Relaxed surfaces of Cd4TeSeS2 (I-4)

Miller indices refer to the conventional cell with roughly a = 6.1 Å, c = 12.1 Å. A slab's termination, or an adsorbate's site, needn't be the most stable one. Unless it was free, the lattice is the bulk crystal's, which may come from another functional.

A (102) slab (20 Cd, 10 S, 5 Se and 5 Te atoms), relaxed in r2SCAN+rVV10 with the first 8 atoms held:
40
Lattice="6.0859 0 0 0 17.1659 0 0 0 23.1974" pbc="T T F"
Cd 1.456 12.988 11.497
Cd 1.677 17.137 11.481
S 3.043 2.11 11.567
Se 3.043 6.402 11.567
Cd 1.366 8.462 11.574
Te 3.043 10.693 11.567
S 3.043 14.985 11.567
Cd 1.587 4.185 11.716
Te 3.195 14.98 6.919
Se 3.107 10.642 7.081
S 3.173 2.106 7.218
S 3.151 6.503 7.186
Cd 1.86 0.079 7.727
Cd 2.181 4.302 7.7
Cd 1.831 12.769 7.814
Cd 1.884 8.509 7.866
Cd 4.63 10.71 9.226
Cd 4.493 6.573 9.309
Cd 4.435 2.031 9.399
Te 0.003 4.282 9.404
S 6.047 8.585 9.445
S 6.036 12.844 9.447
Cd 4.486 14.896 9.411
Se 6.037 17.079 9.47
Cd 4.461 2.263 13.72
S 6.028 4.296 13.662
S 6.044 8.509 13.696
Se 6.055 12.807 13.69
Cd 4.417 14.885 13.75
Te 6.078 17.135 13.722
Cd 4.559 6.415 13.794
Cd 4.604 10.6 13.928
Cd 1.873 8.645 15.288
Cd 1.987 12.823 15.321
Cd 1.758 4.199 15.355
Cd 2.13 17.052 15.468
S 3.087 10.7 15.932
S 3.183 14.881 15.942
Se 3.191 2.159 16.028
Te 3.161 6.408 16.227

A (110) slab (24 Cd, 12 S, 6 Se and 6 Te atoms), relaxed in r2SCAN+rVV10:
48
Lattice="8.6067 0 0 0 12.1045 0 0 0 27.29" pbc="T T F"
Se 2.336 2.807 6.929
S 1.93 8.897 7.027
Cd 3.398 4.698 7.961
Cd 0.971 10.729 8.021
Te 8.583 5.685 8.964
Te 4.293 11.727 8.983
Cd 1.955 7.729 9.195
Cd 2.338 1.706 9.266
S 0.097 0.273 9.516
S 4.211 6.348 9.493
Cd 6.338 1.163 9.825
Cd 6.577 7.248 9.875
Cd 4.203 4.615 11.402
Cd 8.581 10.629 11.417
S 2.237 3.041 11.467
Se 6.423 3.134 11.506
Cd 0.161 4.562 11.499
Se 2.06 9.051 11.526
S 6.485 9.147 11.489
Cd 4.264 10.568 11.51
Cd 2.367 1.57 13.535
Te 8.545 0.175 13.642
Te 4.365 6.228 13.648
Cd 6.747 7.725 13.592
S 4.3 12.025 13.64
Cd 6.163 1.673 13.698
S 0.003 5.973 13.65
Cd 1.937 7.622 13.755
Se 2.243 2.999 15.764
S 6.425 3.095 15.801
Cd 0.04 4.516 15.781
S 2.066 9.093 15.823
Se 6.487 9.186 15.784
Cd 4.142 10.614 15.791
Cd 4.329 4.577 15.873
Cd 0.101 10.667 15.888
Cd 6.333 1.196 17.415
Cd 6.572 7.215 17.465
S 0.092 0.296 17.797
S 4.206 6.325 17.774
Cd 1.966 7.758 18.024
Cd 2.348 1.676 18.095
Te 0.011 5.675 18.307
Te 4.327 11.737 18.326
Cd 3.332 4.677 19.269
Cd 0.905 10.75 19.329
S 2.373 2.845 20.263
Se 1.967 8.859 20.361

A (001) slab (12 Cd, 6 S, 3 Se and 3 Te atoms), relaxed in r2SCAN+rVV10 with the first 14 atoms held:
24
Lattice="6.0859 0 0 0 6.0859 0 0 0 32.5368" pbc="T T F"
S 0 0 11.674
Te 3.043 3.043 11.674
Cd 1.366 1.456 13.242
Cd 4.72 4.63 13.242
Se 3.043 0 14.7
S 0 3.043 14.7
Cd 4.499 1.677 16.157
Cd 1.587 4.409 16.157
Te 0 0 17.726
S 3.043 3.043 17.726
Cd 1.677 1.587 19.295
Cd 4.409 4.499 19.295
S 3.043 0 20.752
Se 0 3.043 20.752
Cd 1.63 1.617 8.434
Se 5.883 3.235 8.527
S 3.175 5.948 8.63
Cd 4.651 1.386 10.081
Cd 1.444 4.693 10.08
Cd 4.557 1.425 22.23
Cd 1.505 4.653 22.229
S 5.912 5.915 23.691
Cd 1.421 1.527 24.001
Te 3.322 3.322 23.996

A (103) slab (32 Cd, 16 S, 8 Se and 8 Te atoms), relaxed in r2SCAN+rVV10 with the first 22 atoms held:
64
Lattice="11.3677 0 0 3.2582 11.7275 0 0 0 27.8315" pbc="T T F"
Cd 1.562 1.306 11.804
Cd 3.191 7.17 11.804
Te 4.851 4.969 12.234
Te 6.48 10.832 12.234
Cd 5.829 0.028 12.615
Cd 7.458 5.891 12.615
S 8.906 3.842 13.075
S 10.535 9.706 13.075
Cd 11.322 4.589 13.413
Cd 12.951 10.452 13.413
S 1.593 2.716 13.916
S 3.222 8.579 13.916
Cd 3.915 3.582 14.468
Cd 5.544 9.445 14.468
Se 5.648 1.589 14.756
Se 7.277 7.453 14.756
Cd 8.042 2.664 15.167
Cd 9.671 8.528 15.167
Te 9.703 0.463 15.597
Te 11.332 6.326 15.597
Cd 0.942 1.385 15.978
Cd 2.571 7.249 15.978
S 11.281 0.267 7.138
Se 7.267 10.53 7.834
Se 5.7 4.57 7.861
Cd 2.064 0.474 8.109
Te 9.711 3.281 8.463
Te 11.337 9.205 8.533
Cd 4.62 6.593 8.701
Cd 9.497 11.181 8.947
Cd 7.998 5.305 9.029
Cd 13.639 10.701 8.957
S 2.462 2.482 9.717
Cd 11.964 4.156 9.687
S 3.954 8.569 9.798
Cd 4.877 3.203 10.022
Cd 6.477 9.235 9.954
S 6.532 1.355 10.566
S 8.064 7.267 10.564
Cd 8.922 2.26 11
Cd 10.471 8.215 10.967
Se 10.537 0.201 11.386
Se 12.13 6.115 11.388
S 4.028 5.192 16.438
S 5.68 11.055 16.441
Cd 4.8 0.175 16.902
Cd 6.395 6.129 16.902
S 8.026 4.141 17.222
S 9.693 9.903 17.313
Cd 10.38 4.853 17.813
Cd 12.039 10.836 17.865
Se 2.612 8.949 18.042
Cd 3.303 3.467 18.103
Se 12.117 2.922 18.156
Cd 7.341 2.321 18.786
Cd 8.798 8.11 18.836
Cd 5.251 10.043 18.805
Cd 12.279 7.543 19.104
Te 6.222 7.472 19.321
Te 4.772 1.574 19.355
S 8.829 0.648 19.837
Cd 11.265 0.888 19.819
S 10.371 6.416 19.859
S 5.011 11.474 20.721

A (102) slab (32 Cd, 16 S, 8 Se and 8 Te atoms), relaxed in r2SCAN+rVV10 with the first 23 atoms held:
64
Lattice="6.0859 0 0 0 17.1659 0 0 0 29.6345" pbc="T T F"
Cd 1.587 4.185 11.716
Cd 4.499 2.248 13.643
Cd 4.72 6.397 13.627
S 0 4.244 13.713
S 0 8.535 13.713
Se 0 12.827 13.713
Cd 4.409 14.887 13.719
Te 0 17.118 13.713
Cd 4.63 10.61 13.862
Cd 1.456 8.673 15.788
Cd 1.677 12.822 15.773
Se 3.043 2.086 15.858
Cd 1.366 4.147 15.865
Te 3.043 6.378 15.858
S 3.043 10.669 15.858
S 3.043 14.961 15.858
Cd 1.587 17.036 16.007
Cd 4.72 2.082 17.919
Cd 4.499 15.098 17.934
S 0 4.22 18.004
Se 0 8.512 18.004
Te 0 12.803 18.004
S 0 17.095 18.004
Te 3.231 14.991 6.887
Se 3.147 10.628 7.076
S 3.209 2.106 7.208
S 3.179 6.503 7.168
Cd 1.899 0.081 7.736
Cd 2.221 4.301 7.708
Cd 1.896 12.77 7.804
Cd 1.914 8.502 7.876
Cd 4.694 10.707 9.201
Cd 4.509 6.585 9.297
Cd 4.482 2.019 9.378
Te 0.026 4.292 9.399
S 0.003 12.844 9.425
Cd 4.558 14.903 9.354
S 0.005 8.578 9.473
Se 0.013 17.083 9.502
S 3.08 2.118 11.538
Te 3.084 10.722 11.531
Cd 1.447 13.004 11.522
S 3.097 14.964 11.501
Cd 1.737 17.121 11.542
Se 3.067 6.399 11.553
Cd 1.413 8.484 11.617
Cd 4.395 10.564 17.991
Cd 4.631 6.298 18.109
Te 3.025 2.07 20.145
Cd 1.432 4.382 20.147
S 2.999 6.409 20.078
S 3.005 10.623 20.127
Se 3.004 14.921 20.119
Cd 1.53 8.523 20.227
Cd 1.347 16.991 20.198
Cd 1.553 12.708 20.362
Cd 4.927 10.758 21.713
Cd 4.808 6.313 21.777
Cd 5.018 14.936 21.759
Cd 5.167 2 21.89
Se 0.15 4.27 22.449
S 0.042 12.816 22.371
S 0.126 16.995 22.394
Te 0.124 8.519 22.654
